Relaxed structures from a DFT study of the aqueous equilibrium [Bi(H2O)8]³⁺ + NO3⁻ ⇌ [Bi(NO3)(H2O)7]²⁺ + H2O; ligand, in any protonation state: nitrate

They can include metastable forms and fragments. Learned potentials proposed many of the starting structures.

A dissolved species (1 Bi, 14 H, 1 N and 10 O atoms, charge +2, singlet), relaxed in B3LYP-D4 in a continuum of water:
26
pbc="F F F"
Bi -0.272 0.053 -0.162
O 1.166 -2.067 0.213
N 2.188 -2.235 0.947
O 2.741 -3.336 0.971
O 2.617 -1.277 1.636
O 2.092 0.96 -0.057
O -0.246 2.289 -1.272
O 0.228 0.092 2.292
O -2.189 -0.084 -1.792
O -1.784 -1.761 0.675
O -2.147 1.329 0.885
O 0.664 -0.697 -2.384
H -2.892 0.549 -1.569
H 0.904 0.057 -2.949
H -1.121 2.711 -1.306
H -2.374 -2.083 -0.028
H 2.139 1.852 0.326
H 1.136 -0.271 2.364
H -1.909 2.254 1.069
H 2.549 0.375 0.582
H 1.49 -1.193 -2.252
H -1.27 -2.537 0.958
H -2.406 0.954 1.745
H -1.92 0.133 -2.7
H 0.34 2.936 -0.843
H 0.272 0.995 2.649

A dissolved species (1 Bi, 12 H, 1 N and 9 O atoms, charge +2, singlet), relaxed in B3LYP-D4 in a continuum of water:
23
pbc="F F F"
Bi -0.032 -0.067 0.036
O 0.651 -0.242 -2.42
N 0.718 1.002 -2.675
O 1.019 1.406 -3.788
O 0.46 1.795 -1.725
O 1.45 -2.088 0.19
O -2.263 0.711 -0.81
O -0.459 -0.912 2.315
O -0.562 1.972 1.409
O -1.451 -2.069 -0.497
O 2.241 0.791 0.611
H 1.818 -2.317 -0.681
H 2.223 -1.95 0.765
H -2.374 1.673 -0.721
H -3.007 0.318 -0.322
H -1.104 -0.368 2.801
H -0.821 -1.815 2.32
H 0.151 2.204 2.028
H -0.684 2.76 0.851
H -0.927 -2.885 -0.56
H -1.912 -1.99 -1.35
H 2.23 1.735 0.846
H 2.633 0.337 1.377

A dissolved species (1 Bi, 10 H, 1 N and 8 O atoms, charge +2, singlet), relaxed in B3LYP-D4 in a continuum of water:
20
pbc="F F F"
Bi -0.055 -0.008 0.275
O 2.127 -1.34 0.397
N 2.719 -0.671 -0.502
O 3.863 -0.91 -0.84
O 2.049 0.272 -1.038
O -2.525 0.248 0.524
O -0.468 -1.413 -1.614
O -0.707 -2.158 1.359
O -0.566 1.694 -1.4
O 1.172 1.652 1.729
H -2.769 1.13 0.856
H -2.998 0.153 -0.321
H -1.131 -2.105 -1.437
H -0.785 -0.927 -2.397
H -1.391 -2.044 2.041
H 0.036 -2.601 1.803
H -1.227 2.341 -1.097
H 0.212 2.214 -1.67
H 0.592 2.336 2.104
H 1.854 2.136 1.23

A dissolved species (1 Bi, 12 H, 1 N and 9 O atoms, charge +2, singlet), relaxed in B3LYP-D4 in a continuum of water:
23
pbc="F F F"
Bi -0.033 -0.03 -0.007
O 0.664 -0.083 -2.461
N 0.667 1.171 -2.675
O 0.97 1.627 -3.767
O 0.344 1.916 -1.706
O 1.469 -1.974 0.523
O -2.325 0.701 -0.609
O -1.087 -0.986 2.015
O -0.489 1.986 1.427
O -1.235 -2.016 -0.943
O 2.287 0.84 0.456
H 1.165 -2.798 0.106
H 2.385 -1.851 0.219
H -2.662 1.41 -0.035
H -2.971 -0.023 -0.541
H -0.506 -1.623 2.467
H -1.306 -0.311 2.681
H 0.164 2.074 2.142
H -0.416 2.81 0.915
H -1.285 -2.753 -0.31
H -0.784 -2.378 -1.725
H 2.31 1.807 0.554
H 2.674 0.485 1.274

A dissolved species with 12 outer waters (1 Bi, 38 H, 1 N and 22 O atoms, charge +2, singlet), relaxed in B3LYP-D4 in a continuum of water:
62
pbc="F F F"
Bi -0.178 0.038 -0.461
O 1.909 -1.954 -0.525
N 2.905 -1.889 0.229
O 3.111 -2.775 1.079
O 3.701 -0.922 0.126
O 2.13 1.008 -1.044
O -0.454 2.442 -0.412
O 0.913 0.003 1.647
O -2.227 -0.213 -1.971
O -1.052 -2.236 0.182
O -2.057 0.559 1.036
O 0.609 -0.212 -2.998
H -2.998 0.265 -1.577
H 1.508 0.136 -2.866
H -1.085 2.782 -1.122
H -1.345 -2.702 -0.639
H 2.267 1.914 -0.681
H 0.493 -0.506 2.389
H -1.781 1.282 1.659
H 2.815 0.425 -0.647
H 0.699 -1.196 -3.133
H -0.415 -2.823 0.663
H -2.343 -0.221 1.595
H -2.042 0.267 -2.816
H 0.387 2.959 -0.433
H 1.288 0.851 2.004
O 0.719 -2.904 -3.062
H 1.193 -2.986 -2.216
H -0.228 -3.043 -2.829
O 4.445 0.684 2.365
H 4.247 0.06 1.636
H 5.279 1.109 2.11
O 2.218 2.21 2.459
H 2.075 2.591 3.338
H 3.095 1.743 2.493
O -1.369 1.251 -4.112
H -1.611 1.063 -5.031
H -0.525 0.771 -3.935
O -2.695 -1.668 2.356
H -1.934 -1.671 2.978
H -2.318 -2.108 1.565
O -1.935 -2.925 -2.278
H -2.24 -1.988 -2.308
H -2.699 -3.478 -2.5
O 0.585 -3.663 1.821
H 0.476 -4.615 1.97
H 1.523 -3.529 1.556
O -3.957 1.451 -0.71
H -4.892 1.327 -0.486
H -3.436 1.21 0.091
O -0.155 -1.641 3.494
H 0.154 -2.467 3.048
H 0.215 -1.661 4.39
O -2.247 3.129 -2.211
H -1.989 2.561 -2.969
H -2.985 2.647 -1.78
O 1.992 3.467 0.072
H 2.123 3.201 1.016
H 2.491 4.284 -0.074
O -1.165 2.777 2.291
H -0.354 2.613 2.798
H -0.853 2.919 1.372

A dissolved species with 12 outer waters (1 Bi, 36 H, 1 N and 21 O atoms, charge +2, singlet), relaxed in B3LYP-D4 in a continuum of water:
59
pbc="F F F"
Bi 0.209 -0.091 0.009
O 1.165 -0.489 -2.464
N 0.567 0.465 -3.031
O 0.707 0.697 -4.226
O -0.191 1.177 -2.305
O 2.083 -1.627 0.483
O -2.33 -0.1 -0.218
O 0.15 -0.642 2.351
O -0.658 2.103 0.974
O -0.583 -2.386 -0.561
O 2.235 1.337 0.202
H 2.621 -1.847 -0.317
H 2.675 -1.204 1.139
H -2.667 0.822 -0.321
H -2.717 -0.459 0.628
H -0.502 -0.064 2.831
H -0.209 -1.582 2.399
H 0.011 2.826 0.86
H -1.459 2.387 0.464
H 0.105 -3.061 -0.806
H -1.223 -2.321 -1.315
H 2.001 2.297 0.265
H 2.638 1.087 1.065
O -1.569 3.506 -2.726
H -1.073 2.664 -2.833
H -1.997 3.676 -3.579
O 0.501 5.121 -1.849
H 0.181 6.025 -1.704
H -0.277 4.624 -2.198
O 1.293 3.872 0.403
H 1.028 4.383 -0.411
H 1.651 4.516 1.033
O -1.686 1.08 3.276
H -1.365 1.678 2.56
H -1.609 1.568 4.11
O -0.907 -3.054 2.103
H -1.005 -2.895 1.138
H -0.193 -3.736 2.132
O 1.151 -4.87 1.705
H 1.291 -4.678 0.75
H 1.987 -4.629 2.132
O -3.194 -1.019 2.172
H -2.632 -1.794 2.352
H -2.787 -0.297 2.697
O -2.476 -1.759 -2.397
H -2.083 -1.318 -3.166
H -2.591 -1.046 -1.726
O 3.16 -2.398 -1.892
H 4.09 -2.47 -2.159
H 2.752 -1.744 -2.488
O 1.302 -4.257 -1.045
H 2.047 -3.75 -1.44
H 1.091 -4.962 -1.676
O 2.886 0.052 2.53
H 3.446 0.087 3.32
H 1.979 -0.161 2.831
O -2.861 2.572 -0.513
H -3.612 3.096 -0.196
H -2.548 2.993 -1.352
